Relaxed crystal structures

GdNiAl4Ge2 (R-3m), relaxed in r2SCAN:
{"group": "R-3m", "cell": {"a": 4.078, "c": 30.991}, "sites": [["Gd", "3a", 0, 0, 0], ["Ni", "3b", 0, 0, 0.5], ["Al", "6c", 0, 0, 0.1889], ["Al", "6c", 0, 0, 0.4232], ["Ge", "6c", 0, 0, 0.2758]]}

CrAlGe (Fdd2), relaxed in r2SCAN:
{"group": "Fdd2", "cell": {"a": 4.773, "b": 8.83, "c": 8.375}, "sites": [["Cr", "8a", 0, 0, 0], ["Al", "8a", 0, 0, 0.3377], ["Ge", "8a", 0, 0, 0.666]]}

MgAl2GeAs4 (I-4), relaxed in r2SCAN:
{"group": "I-4", "cell": {"a": 5.74, "c": 11.516}, "sites": [["Al", "2a", 0, 0, 0], ["Al", "2c", 0, 0.5, 0.25], ["Mg", "2d", 0, 0.5, 0.75], ["Ge", "2b", 0, 0, 0.5], ["As", "8g", 0.2437, 0.2608, 0.1224]]}

TcAlGe (Fdd2), relaxed in r2SCAN:
{"group": "Fdd2", "cell": {"a": 4.694, "b": 8.817, "c": 8.191}, "sites": [["Tc", "8a", 0, 0, 0], ["Al", "8a", 0, 0, 0.3298], ["Ge", "8a", 0, 0, 0.6656]]}

Tc2Al2GeSi (C2), relaxed in r2SCAN:
{"group": "C2", "cell": {"a": 4.649, "b": 8.085, "c": 4.973, "beta": 118.25}, "sites": [["Tc", "2a", 0, 0, 0], ["Al", "2a", 0, 0.3348, 0], ["Ge", "2a", 0, 0.6688, 0], ["Tc", "2b", 0, 0.7514, 0.5], ["Al", "2b", 0, 0.0819, 0.5], ["Si", "2b", 0, 0.4193, 0.5]]}

Tc3Al3Ge2Si (C2), relaxed in r2SCAN:
{"group": "C2", "cell": {"a": 4.652, "b": 8.054, "c": 6.653, "beta": 90.31}, "sites": [["Tc", "2a", 0, 0, 0], ["Tc", "4c", 0.2499, 0.7462, 0.3306], ["Al", "2a", 0, 0.3333, 0], ["Al", "4c", 0.2459, 0.582, 0.6699], ["Ge", "4c", 0.249, 0.915, 0.6662], ["Si", "2a", 0, 0.6676, 0]]}

Tc2Al2GeSi (Pc), relaxed in r2SCAN:
{"group": "Pc", "cell": {"a": 5.965, "b": 4.649, "c": 5.957, "beta": 94.58}, "sites": [["Tc", "2a", 0.002, 0.871, 0.002], ["Al", "2a", 0.3252, 0.8723, 0.3319], ["Ge", "2a", 0.6638, 0.8764, 0.6657], ["Tc", "2a", 0.4936, 0.3789, 0.4978], ["Al", "2a", 0.8364, 0.378, 0.8341], ["Si", "2a", 0.1693, 0.3746, 0.1715]]}

Tc2Al2GeSi (P4mm), relaxed in r2SCAN:
{"group": "P4mm", "cell": {"a": 3.186, "c": 8.116}, "sites": [["Tc", "1a", 0, 0, 0], ["Ge", "1b", 0.5, 0.5, 0.1576], ["Al", "1a", 0, 0, 0.3369], ["Tc", "1b", 0.5, 0.5, 0.5089], ["Si", "1a", 0, 0, 0.659], ["Al", "1b", 0.5, 0.5, 0.831]]}
